Relaxed surfaces of Hf5U3C8 (C2/m)

Miller indices refer to the conventional cell with roughly a = 9.4 Å, b = 9.4 Å, c = 9.5 Å, beta = 90.1°. A slab's termination, or an adsorbate's site, needn't be the most stable one. Unless it was free, the lattice is the bulk crystal's, which may come from another functional.

A (001) slab (32 C, 20 Hf and 12 U atoms), relaxed in PBEsol:
64
Lattice="6.677 0 0 -0.0164 6.677 0 0 0 31.9849" pbc="T T F"
U 4.191 0.856 7.729
U 0.846 4.193 7.729
U 4.182 4.192 7.747
C 2.499 2.505 7.858
C 5.878 2.505 7.853
C 2.49 5.885 7.853
C 5.867 5.881 7.851
Hf 0.853 0.855 8.016
C 4.189 0.857 10.029
C 0.846 4.191 10.029
C 4.181 4.192 10.025
C 0.855 0.857 10.152
Hf 2.513 2.519 10.173
Hf 5.862 2.519 10.162
Hf 2.504 5.868 10.162
Hf 5.853 5.868 10.168
Hf 0.837 0.839 12.39
Hf 4.208 0.839 12.373
C 2.519 2.525 12.447
C 5.855 2.528 12.433
Hf 0.828 4.21 12.373
Hf 4.197 4.207 12.372
C 2.514 5.861 12.433
C 5.848 5.862 12.395
C 4.25 0.818 14.725
C 4.214 4.225 14.716
C 0.808 4.252 14.725
Hf 5.852 5.866 14.701
C 0.824 0.826 14.81
U 2.502 2.508 14.783
U 5.862 2.516 14.776
U 2.501 5.869 14.776
U 4.159 0.808 17.209
U 0.798 4.161 17.209
U 4.159 4.169 17.202
C 5.837 5.851 17.175
Hf 0.809 0.811 17.284
C 5.853 2.425 17.259
C 2.446 2.452 17.269
C 2.41 5.859 17.259
C 4.142 4.152 19.538
C 0.813 0.815 19.59
C 4.147 0.816 19.552
Hf 2.464 2.47 19.613
Hf 5.832 2.467 19.612
C 0.806 4.149 19.552
Hf 2.452 5.838 19.612
Hf 5.824 5.838 19.595
Hf 0.807 0.809 21.817
Hf 4.156 0.809 21.823
Hf 0.799 4.158 21.823
Hf 4.148 4.158 21.812
C 5.806 5.82 21.833
C 2.479 2.485 21.96
C 5.814 2.486 21.956
C 2.471 5.82 21.956
Hf 5.808 5.822 23.969
C 0.794 0.796 24.133
C 4.17 0.792 24.132
C 0.782 4.172 24.132
C 4.162 4.172 24.127
U 2.479 2.485 24.238
U 5.814 2.484 24.256
U 2.47 5.821 24.256

A (100) slab (48 C, 30 Hf and 18 U atoms), relaxed in PBEsol:
96
Lattice="9.4543 0 0 0 9.4715 0 0 0 27.2879" pbc="T T F"
U 4.727 1.252 7.614
U 2.352 8.231 7.597
U 7.102 8.231 7.597
C 4.727 8.231 7.734
C 2.383 1.185 7.77
C 7.071 1.185 7.77
C 4.727 3.518 7.792
C 0 3.599 7.801
C 2.371 5.951 7.802
C 7.083 5.951 7.802
C 0 8.281 7.784
Hf 0 1.317 7.881
Hf 2.312 3.631 7.945
Hf 7.142 3.631 7.945
Hf 4.727 5.836 7.944
Hf 0 5.83 7.963
C 4.727 1.206 9.998
C 2.4 8.248 9.954
C 7.055 8.248 9.954
U 2.37 1.207 10.11
U 7.085 1.207 10.11
C 0 1.29 10.076
C 2.362 3.575 10.128
C 7.092 3.575 10.128
C 0 5.933 10.146
C 4.727 5.897 10.104
Hf 4.727 8.243 10.055
Hf 0 3.619 10.197
Hf 4.727 3.612 10.171
Hf 2.387 5.897 10.16
Hf 7.067 5.897 10.16
U 0 8.276 10.15
Hf 4.727 1.287 12.406
C 4.727 3.621 12.447
Hf 4.727 5.877 12.437
U 2.361 8.285 12.441
C 4.727 8.313 12.357
U 7.094 8.285 12.441
U 0 1.227 12.532
C 2.419 1.286 12.461
C 7.035 1.286 12.461
C 0 3.56 12.49
Hf 2.391 3.625 12.48
Hf 7.063 3.625 12.48
Hf 0 5.867 12.518
C 2.36 5.943 12.461
C 7.095 5.943 12.461
C 0 8.211 12.575
C 4.727 1.293 14.713
U 2.366 1.22 14.847
U 7.088 1.22 14.847
C 2.368 3.561 14.827
Hf 4.727 3.637 14.769
C 7.087 3.561 14.827
C 0 5.883 14.84
Hf 2.336 5.88 14.807
C 4.727 5.945 14.798
Hf 7.118 5.88 14.807
C 2.308 8.219 14.826
C 7.146 8.219 14.826
U 4.727 8.277 14.756
C 0 1.192 14.93
Hf 0 3.628 14.851
Hf 0 8.217 14.882
U 4.727 1.228 17.138
Hf 2.34 3.607 17.128
C 4.727 3.572 17.142
Hf 7.114 3.607 17.128
Hf 0 5.893 17.117
Hf 4.727 5.886 17.091
Hf 0 1.261 17.232
C 0 3.608 17.184
C 2.365 5.93 17.16
C 7.089 5.93 17.16
C 4.727 8.214 17.212
U 2.357 8.297 17.178
U 7.097 8.297 17.178
C 2.328 1.257 17.334
C 7.127 1.257 17.334
C 0 8.299 17.29
Hf 0 3.668 19.344
Hf 4.727 3.675 19.325
Hf 2.415 5.874 19.343
Hf 7.039 5.874 19.343
Hf 4.727 8.188 19.407
C 4.727 1.224 19.504
C 2.356 3.553 19.486
C 7.098 3.553 19.486
C 4.727 5.906 19.487
C 0 5.987 19.495
C 2.344 8.319 19.518
C 7.11 8.319 19.518
C 0 1.274 19.554
U 2.375 1.274 19.691
U 7.079 1.274 19.691
U 0 8.253 19.674
